Relaxed surfaces of HfPd6Sn (P4/mmm)

Miller indices refer to the conventional cell with roughly a = 4.0 Å, c = 8.1 Å. A slab's termination, or an adsorbate's site, needn't be the most stable one. Unless it was free, the lattice is the bulk crystal's, which may come from another functional.

A (001) slab (HfPd6Sn), relaxed in RPBE with the first 4 atoms held:
8
Lattice="4.0615 0 0 0 4.0615 0 0 0 21.0488" pbc="T T F"
Pd 2.031 0 6.346
Pd 0 2.031 6.346
Hf 0 0 8.236
Pd 2.031 2.031 8.236
Pd 2.031 0 10.273
Pd 0 2.031 10.273
Sn 0 0 12.285
Pd 2.031 2.031 12.323

A (001) slab (HfPd6Sn), relaxed in RPBE with the first 4 atoms held:
8
Lattice="4.0615 0 0 0 4.0615 0 0 0 21.0488" pbc="T T F"
Sn 0 0 6.298
Pd 2.031 2.031 6.27
Pd 2.031 0 8.326
Pd 0 2.031 8.326
Pd 2.031 2.031 10.294
Hf 0 0 10.426
Pd 2.031 0 12.252
Pd 0 2.031 12.252

A (001) slab with H added as an adsorbate (HHf2Pd12Sn2), relaxed in RPBE with the first 8 atoms held:
17
Lattice="4.0615 4.0615 0 -4.0615 4.0615 0 0 0 21.0488" pbc="T T F"
Sn 0 0 6.298
Pd -2.031 2.031 6.27
Pd 2.031 2.031 6.27
Sn 0 4.061 6.298
Pd 0 2.031 8.326
Pd -2.031 4.061 8.326
Pd 2.031 4.061 8.326
Pd 0 6.092 8.326
Pd -2.031 2.031 10.275
Pd 2.031 2.031 10.312
Hf 0 0 10.384
Hf 0 4.061 10.384
Pd -0.008 2.031 12.264
Pd -2.031 4.054 12.264
Pd 2.031 4.069 12.264
Pd 0.008 6.092 12.264
H -2.031 2.031 12.578

A (001) slab with H added as an adsorbate (HHf2Pd12Sn2), relaxed in RPBE with the first 8 atoms held:
17
Lattice="4.0615 4.0615 0 -4.0615 4.0615 0 0 0 21.0488" pbc="T T F"
Pd 0 2.031 6.346
Pd -2.031 4.061 6.346
Pd 2.031 4.061 6.346
Pd 0 6.092 6.346
Hf 0 0 8.236
Pd -2.031 2.031 8.236
Pd 2.031 2.031 8.236
Hf 0 4.061 8.236
Pd 0.011 2.03 10.266
Pd 2.03 4.05 10.266
Pd -2.031 4.073 10.266
Pd -0.012 6.092 10.266
Pd -2.031 2.031 12.271
Sn 0 4.061 12.306
Sn 4.06 4.06 12.306
Pd 2.03 2.03 12.428
H 2.037 2.037 14.037

A (001) slab with CO added as an adsorbate (CHf2OPd12Sn2), relaxed in RPBE with the first 8 atoms held:
18
Lattice="4.0615 4.0615 0 -4.0615 4.0615 0 0 0 21.0488" pbc="T T F"
Pd 0 2.031 6.346
Pd -2.031 4.061 6.346
Pd 2.031 4.061 6.346
Pd 0 6.092 6.346
Hf 0 0 8.236
Pd -2.031 2.031 8.236
Pd 2.031 2.031 8.236
Hf 0 4.061 8.236
Pd -0.015 2.031 10.279
Pd -2.031 4.046 10.279
Pd 2.031 4.077 10.279
Pd 0.015 6.092 10.279
Sn 0 0 12.236
Sn 0 4.062 12.236
Pd 2.03 2.031 12.277
Pd -2.03 2.03 12.545
C -2.028 2.03 14.487
O -2.025 2.028 15.641

A (001) slab with CO added as an adsorbate (CHf2OPd12Sn2), relaxed in RPBE with the first 8 atoms held:
18
Lattice="4.0615 4.0615 0 -4.0615 4.0615 0 0 0 21.0488" pbc="T T F"
Sn 0 0 6.298
Pd -2.031 2.031 6.27
Pd 2.031 2.031 6.27
Sn 0 4.061 6.298
Pd 0 2.031 8.326
Pd -2.031 4.061 8.326
Pd 2.031 4.061 8.326
Pd 0 6.092 8.326
Pd 2.003 2.003 10.267
Pd -1.985 2.077 10.312
Hf 4.038 4.038 10.394
Hf 0.011 4.073 10.408
Pd 2.002 4.035 12.229
Pd -0.026 6.064 12.229
Pd -0.045 1.922 12.374
Pd -2.139 4.016 12.374
C 1.015 1.015 13.916
O 1.163 1.163 15.065

A (001) slab with CO added as an adsorbate (CHf2OPd12Sn2), relaxed in RPBE with the first 8 atoms held:
18
Lattice="4.0615 4.0615 0 -4.0615 4.0615 0 0 0 21.0488" pbc="T T F"
Sn 0 0 6.298
Pd -2.031 2.031 6.27
Pd 2.031 2.031 6.27
Sn 0 4.061 6.298
Pd 0 2.031 8.326
Pd -2.031 4.061 8.326
Pd 2.031 4.061 8.326
Pd 0 6.092 8.326
Pd -1.967 2.031 10.293
Pd 1.967 2.031 10.293
Hf 0 4.09 10.417
Hf 0 8.094 10.414
Pd -2.033 4.063 12.237
Pd 2.032 4.062 12.237
Pd 0 6.092 12.238
Pd 0 2.034 12.44
C 0.003 2.064 14.385
O 0.007 2.101 15.538
